Relaxed surfaces of InSbF4O2 (P21/c)

Miller indices refer to the conventional cell with roughly a = 7.6 Å, b = 5.1 Å, c = 5.4 Å, beta = 84.4°. A slab's termination, or an adsorbate's site, needn't be the most stable one. Unless it was free, the lattice is the bulk crystal's, which may come from another functional.

A (100) slab (32 F, 8 In, 16 O and 8 Sb atoms), relaxed in r2SCAN+rVV10 with the first 28 atoms held:
64
Lattice="5.3888 0 0 0 9.842 0 0 0 29.6246" pbc="T T F"
O 0.605 3.408 12.373
O 3.3 3.973 12.373
O 0.605 8.329 12.373
O 3.3 8.894 12.373
Sb 1.693 0 12.917
Sb 4.388 2.46 12.917
Sb 1.693 4.921 12.917
Sb 4.388 7.381 12.917
O 0.087 0.948 13.461
O 2.781 1.513 13.461
O 0.087 5.869 13.461
O 2.781 6.434 13.461
F 4.503 3.188 14.812
F 1.809 4.193 14.812
F 4.503 8.109 14.812
F 1.809 9.114 14.812
F 4.061 0.719 16.123
F 1.366 1.741 16.123
F 4.061 5.64 16.123
F 1.366 6.662 16.123
In 2.258 0 16.738
In 4.952 2.46 16.738
In 2.258 4.921 16.738
In 4.952 7.381 16.738
F 3.149 3.18 17.353
F 0.455 4.202 17.353
F 3.149 8.101 17.353
F 0.455 9.123 17.353
F 5.124 3.839 7.724
F 2.429 8.464 7.724
F 2.689 5.7 8.316
F 5.383 6.602 8.316
F 2.971 1.023 8.411
F 0.276 1.437 8.411
In 4.071 2.599 9.091
In 0.935 4.932 9.092
In 3.629 7.37 9.092
In 1.377 9.703 9.091
F 2.124 3.278 9.336
F 4.818 9.024 9.336
F 4.661 4.299 10.117
F 1.967 8.004 10.117
F 1.58 0.726 11.006
F 4.274 1.735 11.006
F 1.612 5.581 10.989
F 4.307 6.722 10.989
F 2.711 0.631 18.682
F 0.017 1.83 18.682
F 2.687 5.719 18.652
F 5.381 6.583 18.652
O 1.735 3.442 20.046
O 4.428 4.026 20.023
O 1.733 8.276 20.023
O 4.429 8.861 20.046
Sb 2.82 4.956 20.489
Sb 0.126 7.347 20.489
Sb 0.11 2.473 20.663
Sb 2.804 9.829 20.663
O 1.151 0.902 21.035
O 3.846 1.559 21.035
O 1.205 5.855 21.146
O 3.899 6.448 21.146
F 0.223 3.198 22.398
F 2.917 9.105 22.398

A (100) slab (16 F, 4 In, 8 O and 4 Sb atoms), relaxed in r2SCAN+rVV10:
32
Lattice="4.921 0 0 0 5.3888 0 0 0 29.6246" pbc="T T F"
F 2.321 0.528 7.492
F 0.265 3.402 7.457
In 1.24 1.936 8.209
F 4.535 0.57 9.097
F 3.047 3.071 9.11
O 1.054 2.17 10.407
O 1.643 4.915 10.562
Sb 0.055 0.547 10.997
Sb 2.588 3.289 10.993
O 3.501 1.667 11.566
O 4.107 4.319 11.564
F 0.793 0.735 12.886
F 1.812 3.352 12.876
F 3.241 0.225 14.193
F 4.266 2.947 14.209
In 0.047 1.135 14.812
In 2.508 3.817 14.812
F 1.805 2.006 15.415
F 0.78 4.727 15.431
F 4.273 1.6 16.749
F 3.254 4.217 16.739
O 1.647 0.633 18.061
O 1.041 3.285 18.059
Sb 0.127 1.663 18.632
Sb 2.516 4.405 18.628
O 4.103 0.037 19.063
O 3.514 2.782 19.217
F 0.586 1.881 20.515
F 2.074 4.382 20.527
In 3.701 3.016 21.415
F 4.781 4.425 22.132
F 2.725 1.551 22.168

A (100) slab (48 F, 12 In, 24 O and 12 Sb atoms), relaxed in r2SCAN+rVV10 with the first 36 atoms held:
96
Lattice="5.3888 0 0 0 9.842 0 0 0 37.267" pbc="T T F"
F 4.503 3.188 14.812
F 1.809 4.193 14.812
F 4.503 8.109 14.812
F 1.809 9.114 14.812
F 4.061 0.719 16.123
F 1.366 1.741 16.123
F 4.061 5.64 16.123
F 1.366 6.662 16.123
In 2.258 0 16.738
In 4.952 2.46 16.738
In 2.258 4.921 16.738
In 4.952 7.381 16.738
F 3.149 3.18 17.353
F 0.455 4.202 17.353
F 3.149 8.101 17.353
F 0.455 9.123 17.353
F 2.707 0.728 18.664
F 0.012 1.733 18.664
F 2.707 5.649 18.664
F 0.012 6.654 18.664
O 1.734 3.408 20.015
O 4.428 3.973 20.015
O 1.734 8.329 20.015
O 4.428 8.894 20.015
Sb 2.822 0 20.559
Sb 0.128 2.46 20.559
Sb 2.822 4.921 20.559
Sb 0.128 7.381 20.559
O 1.216 0.948 21.103
O 3.91 1.513 21.103
O 1.216 5.869 21.103
O 3.91 6.434 21.103
F 0.243 3.188 22.455
F 2.937 4.193 22.455
F 0.243 8.109 22.455
F 2.937 9.114 22.455
F 5.101 3.84 7.722
F 2.407 8.462 7.722
F 2.675 5.703 8.303
F 5.37 6.599 8.303
F 2.967 1.018 8.414
F 0.272 1.443 8.414
In 4.063 2.597 9.094
In 0.923 4.932 9.08
In 3.617 7.371 9.08
In 1.368 9.705 9.094
F 2.117 3.279 9.321
F 4.811 9.023 9.321
F 4.663 4.291 10.127
F 1.969 8.012 10.127
F 1.573 0.729 11.008
F 4.268 1.732 11.008
F 1.626 5.557 10.971
F 4.32 6.746 10.971
O 0.628 3.374 12.393
O 3.305 3.966 12.402
O 0.61 8.337 12.402
O 3.323 8.929 12.393
Sb 1.696 0.008 12.92
Sb 4.39 2.452 12.92
Sb 1.694 4.91 12.906
Sb 4.388 7.393 12.906
O 0.078 5.858 13.416
O 2.773 6.444 13.416
O 0.084 0.942 13.468
O 2.779 1.518 13.468
F 5.195 0.724 23.776
F 2.501 1.736 23.776
F 5.21 5.635 23.757
F 2.516 6.667 23.757
In 3.402 4.915 24.344
In 0.708 7.387 24.344
In 3.397 0.004 24.419
In 0.703 2.456 24.419
F 4.286 3.198 25.017
F 1.602 4.22 24.983
F 4.296 8.082 24.983
F 1.591 9.105 25.017
F 3.867 0.645 26.344
F 1.172 1.815 26.344
F 3.825 5.702 26.276
F 1.13 6.601 26.276
O 2.886 3.429 27.706
O 0.187 4.015 27.663
O 2.881 8.288 27.663
O 0.191 8.874 27.706
Sb 3.968 4.954 28.114
Sb 1.273 7.348 28.114
Sb 1.258 2.474 28.329
Sb 3.952 9.829 28.329
O 2.301 0.903 28.704
O 4.995 1.557 28.704
O 2.351 5.855 28.765
O 5.045 6.448 28.765
F 1.365 3.211 30.058
F 4.059 9.092 30.058
